Relaxed structures: P42/mnm RuO2(100) on I41/amd ZrSiO4(100)

6 cells of RuO2(100) on 2 of ZrSiO4(100), with [001] along [001]; the film is strained by −1.5% and −3.7% in the plane and +3.0% along its normal. The learned potential PET-MAD placed the film on the substrate, for up to three pairs of terminations. DFT then relaxed up to 6 Å on each side of the interface, with the rest of the substrate held and the rest of the film rigid, and the same atoms of each slab alone.

The interface (168 O, 36 Ru, 24 Si and 24 Zr atoms), relaxed in r2SCAN+rVV10:
252
Lattice="5.9897 0 0 0 13.211 0 0 0 48" pbc="T T F"
O 4.749 3.301 7.179
O 5.731 6.604 7.177
O 4.749 9.906 7.179
O 5.731 13.209 7.177
O 3.387 1.187 8.223
O 1.107 2.111 8.221
Si 5.958 3.301 8.236
O 1.106 4.492 8.22
O 3.385 5.413 8.22
Si 4.524 6.603 8.237
O 3.387 7.793 8.223
O 1.107 8.716 8.221
Si 5.958 9.906 8.236
O 1.106 11.097 8.22
O 3.385 12.019 8.22
Si 4.524 13.208 8.237
Zr 3.065 3.301 8.398
Zr 1.425 6.603 8.397
Zr 3.065 9.906 8.398
Zr 1.425 13.209 8.397
O 4.981 3.302 9.585
O 5.503 6.604 9.584
O 4.981 9.907 9.585
O 5.503 13.209 9.584
O 1.899 -0.001 10.435
O 2.592 3.302 10.434
O 1.899 6.604 10.435
O 2.592 9.908 10.434
Zr 5.971 0 11.648
Zr 4.512 3.303 11.648
Zr 5.971 6.605 11.648
Zr 4.512 9.908 11.648
Si 2.987 -0.001 11.651
O 4.055 1.22 11.655
O 0.436 2.082 11.655
Si 1.505 3.302 11.651
O 0.436 4.522 11.656
O 4.056 5.385 11.656
Si 2.987 6.604 11.651
O 4.055 7.825 11.655
O 0.436 8.687 11.655
Si 1.505 9.907 11.651
O 0.436 11.127 11.656
O 4.056 11.99 11.656
O 1.922 0 12.87
O 2.571 3.303 12.87
O 1.922 6.606 12.87
O 2.571 9.908 12.87
O 5.565 0 13.736
O 4.917 3.303 13.736
O 5.565 6.606 13.736
O 4.917 9.908 13.736
Zr 1.497 0 14.954
Si 4.492 0 14.954
O 3.419 1.218 14.954
O 1.073 2.085 14.954
Si 0 3.303 14.954
Zr 2.995 3.303 14.954
O 1.073 4.521 14.954
O 3.419 5.387 14.954
Zr 1.497 6.606 14.954
Si 4.492 6.606 14.954
O 3.419 7.824 14.954
O 1.073 8.69 14.954
Si 0 9.908 14.954
Zr 2.995 9.908 14.954
O 1.073 11.126 14.954
O 3.419 11.993 14.954
O 5.565 0 16.172
O 4.917 3.303 16.172
O 5.565 6.606 16.172
O 4.917 9.908 16.172
O 1.922 0 17.039
O 2.571 3.303 17.039
O 1.922 6.606 17.039
O 2.571 9.908 17.039
Zr 0 0 18.257
Si 2.995 0 18.257
O 4.068 1.218 18.257
O 0.424 2.085 18.257
Si 1.497 3.303 18.257
Zr 4.492 3.303 18.257
O 0.424 4.521 18.257
O 4.068 5.387 18.257
Zr 0 6.606 18.257
Si 2.995 6.606 18.257
O 4.068 7.824 18.257
O 0.424 8.69 18.257
Si 1.497 9.908 18.257
Zr 4.492 9.908 18.257
O 0.424 11.126 18.257
O 4.068 11.993 18.257
O 1.922 0 19.475
O 2.571 3.303 19.475
O 1.922 6.606 19.475
O 2.571 9.908 19.475
O 5.565 0 20.342
O 4.917 3.303 20.342
O 5.565 6.606 20.342
O 4.917 9.908 20.342
Si 0.009 3.296 21.537
Zr 2.981 3.302 21.548
O 3.44 5.371 21.548
Zr 2.992 9.908 21.544
Si 4.513 0.005 21.582
O 3.428 1.218 21.571
O 1.078 2.082 21.559
O 1.078 4.508 21.567
Zr 1.507 6.611 21.574
Si 4.507 6.599 21.574
O 3.437 7.825 21.558
O 1.069 8.7 21.572
Si 5.981 9.913 21.566
O 1.062 11.134 21.56
O 3.43 12.001 21.579
Zr 1.513 13.205 21.578
O 4.886 3.266 22.732
O 5.6 0.02 22.796
O 5.591 6.592 22.784
O 4.881 9.925 22.771
O 2.025 6.593 23.587
O 2.551 9.962 23.618
O 1.953 0.004 23.696
O 2.598 3.252 23.698
O 0.37 4.48 24.637
Zr 4.496 3.297 24.714
O 0.294 8.7 24.731
O 0.416 2.11 24.804
Si 1.436 9.836 24.816
Zr 4.435 9.881 24.839
O 4.073 1.223 24.909
Si 1.489 3.333 24.903
O 4.049 5.325 24.87
Zr 0.082 6.555 24.901
Si 3.007 6.599 24.915
O 0.399 11.085 24.884
O 4.171 12.011 24.896
Zr 0.083 13.209 24.923
Si 3.037 13.171 24.922
O 4.187 7.727 25.027
O 1.804 6.818 25.942
O 2.553 9.465 25.912
O 1.951 12.876 26.094
O 2.374 3.515 26.233
O 0.153 0.875 27.024
O 0.234 5.48 27.069
O 3.97 10.592 27.299
O 3.426 1.245 27.423
O 3.491 5.627 27.4
O 0.676 10.132 27.444
Ru 1.948 4.756 28.01
Ru 2.401 9.601 27.966
Ru 1.859 0.418 28.078
Ru 4.947 4.928 28.317
Ru 5.128 9.366 28.293
Ru 4.861 0.494 28.364
O 0.475 3.813 28.931
O 3.538 8.323 28.916
O 3.443 3.882 28.969
O 0.596 8.286 28.979
O 0.442 12.632 28.995
O 3.374 12.736 29.068
O 1.933 6.044 29.499
O 1.914 1.663 29.571
O 4.946 1.727 29.702
O 4.967 6.162 29.664
O 2.045 10.507 29.656
O 5.002 10.514 29.746
Ru 3.407 7.045 30.428
Ru 0.511 7.066 30.436
Ru 0.482 2.631 30.492
Ru 3.406 2.626 30.479
Ru 0.512 11.423 30.522
Ru 3.471 11.448 30.524
O 4.935 3.537 31.35
O 4.951 7.942 31.321
O 1.951 3.564 31.389
O 1.968 7.965 31.389
O 1.975 12.348 31.422
O 4.999 12.341 31.404
O 0.476 1.347 31.914
O 3.456 1.33 31.903
O 0.474 5.753 31.873
O 3.457 5.75 31.865
O 0.483 10.13 31.922
O 3.473 10.143 31.925
Ru 1.969 0.466 32.812
Ru 4.968 0.464 32.801
Ru 1.964 4.884 32.797
Ru 4.962 4.874 32.784
Ru 1.975 9.268 32.816
Ru 4.968 9.252 32.795
O 0.472 4.024 33.755
O 3.467 4.024 33.755
O 0.472 8.427 33.755
O 3.467 8.427 33.755
O 0.472 12.831 33.755
O 3.467 12.831 33.755
O 1.969 1.827 34.134
O 4.964 1.827 34.134
O 1.969 6.23 34.134
O 4.964 6.23 34.134
O 1.969 10.634 34.134
O 4.964 10.634 34.134
Ru 0.471 2.633 35.098
Ru 3.466 2.633 35.098
Ru 0.471 7.037 35.098
Ru 3.466 7.037 35.098
Ru 0.471 11.441 35.098
Ru 3.466 11.441 35.098
O 1.969 3.489 36.013
O 4.964 3.489 36.013
O 1.969 7.892 36.013
O 4.964 7.892 36.013
O 1.969 12.296 36.013
O 4.964 12.296 36.013
O 0.473 1.288 36.494
O 3.468 1.288 36.494
O 0.473 5.691 36.494
O 3.468 5.691 36.494
O 0.473 10.095 36.494
O 3.468 10.095 36.494
Ru 1.97 0.414 37.412
Ru 4.965 0.414 37.412
Ru 1.97 4.817 37.412
Ru 4.965 4.817 37.412
Ru 1.97 9.221 37.412
Ru 4.965 9.221 37.412
O 0.472 3.935 38.321
O 3.467 3.935 38.321
O 0.472 8.339 38.321
O 3.467 8.339 38.321
O 0.472 12.742 38.321
O 3.467 12.742 38.321
O 1.97 1.708 38.858
O 4.964 1.708 38.858
O 1.97 6.112 38.858
O 4.964 6.112 38.858
O 1.97 10.516 38.858
O 4.964 10.516 38.858
Ru 0.472 2.691 39.724
Ru 3.467 2.691 39.724
Ru 0.472 7.095 39.724
Ru 3.467 7.095 39.724
Ru 0.472 11.498 39.724
Ru 3.467 11.498 39.724
O 1.966 3.256 40.711
O 4.961 3.256 40.711
O 1.966 7.659 40.711
O 4.961 7.659 40.711
O 1.966 12.063 40.711
O 4.961 12.063 40.711

The strained slab of P42/mnm RuO2(100) alone (72 O and 36 Ru atoms), relaxed in r2SCAN+rVV10:
108
Lattice="5.9897 0 0 0 13.211 0 0 0 26.88" pbc="T T F"
O 0.346 1.259 6.701
O 3.341 1.259 6.702
O 0.346 5.663 6.702
O 3.341 5.663 6.701
O 0.346 10.067 6.703
O 3.341 10.068 6.701
Ru 1.843 0.721 7.706
Ru 4.839 0.721 7.706
Ru 1.844 5.125 7.705
Ru 4.838 5.124 7.706
Ru 1.844 9.529 7.706
Ru 4.838 9.529 7.706
O 3.341 8.526 8.55
O 0.346 4.124 8.55
O 3.341 4.124 8.551
O 0.346 8.529 8.551
O 0.346 12.931 8.551
O 3.341 12.931 8.55
O 1.844 1.948 9.122
O 4.839 1.948 9.122
O 1.844 6.351 9.122
O 4.839 6.351 9.122
O 1.844 10.755 9.123
O 4.839 10.755 9.123
Ru 0.346 2.847 10.018
Ru 3.341 2.848 10.017
Ru 0.346 7.251 10.017
Ru 3.341 7.251 10.017
Ru 0.346 11.655 10.018
Ru 3.341 11.655 10.018
O 1.845 3.749 10.914
O 4.838 3.749 10.914
O 1.844 8.154 10.912
O 4.839 8.154 10.912
O 1.843 12.557 10.914
O 4.839 12.557 10.914
O 0.346 1.539 11.42
O 3.341 1.542 11.422
O 0.346 5.945 11.421
O 3.341 5.944 11.42
O 0.346 10.348 11.421
O 3.341 10.347 11.42
Ru 1.844 0.677 12.334
Ru 4.838 0.677 12.334
Ru 1.844 5.081 12.334
Ru 4.838 5.081 12.334
Ru 1.844 9.484 12.334
Ru 4.839 9.484 12.334
O 0.346 4.237 13.286
O 3.341 4.237 13.286
O 0.346 8.64 13.286
O 3.341 8.64 13.286
O 0.346 13.044 13.286
O 3.341 13.044 13.286
O 1.843 2.04 13.665
O 4.838 2.04 13.665
O 1.843 6.443 13.665
O 4.838 6.443 13.665
O 1.843 10.847 13.665
O 4.838 10.847 13.665
Ru 0.345 2.846 14.629
Ru 3.34 2.846 14.629
Ru 0.345 7.25 14.629
Ru 3.34 7.25 14.629
Ru 0.345 11.654 14.629
Ru 3.34 11.654 14.629
O 1.843 3.702 15.543
O 4.838 3.702 15.543
O 1.843 8.105 15.543
O 4.838 8.105 15.543
O 1.843 12.509 15.543
O 4.838 12.509 15.543
O 0.347 1.501 16.024
O 3.342 1.501 16.024
O 0.347 5.904 16.024
O 3.342 5.904 16.024
O 0.347 10.308 16.024
O 3.342 10.308 16.024
Ru 1.844 0.627 16.942
Ru 4.839 0.627 16.942
Ru 1.844 5.03 16.942
Ru 4.839 5.03 16.942
Ru 1.844 9.434 16.942
Ru 4.839 9.434 16.942
O 0.346 4.148 17.851
O 3.341 4.148 17.851
O 0.346 8.552 17.851
O 3.341 8.552 17.851
O 0.346 12.955 17.851
O 3.341 12.955 17.851
O 1.844 1.922 18.389
O 4.838 1.922 18.389
O 1.844 6.325 18.389
O 4.838 6.325 18.389
O 1.844 10.729 18.389
O 4.838 10.729 18.389
Ru 0.346 2.904 19.254
Ru 3.341 2.904 19.254
Ru 0.346 7.308 19.254
Ru 3.341 7.308 19.254
Ru 0.346 11.711 19.254
Ru 3.341 11.711 19.254
O 1.84 3.469 20.241
O 4.835 3.469 20.241
O 1.84 7.872 20.241
O 4.835 7.872 20.241
O 1.84 12.276 20.241
O 4.835 12.276 20.241
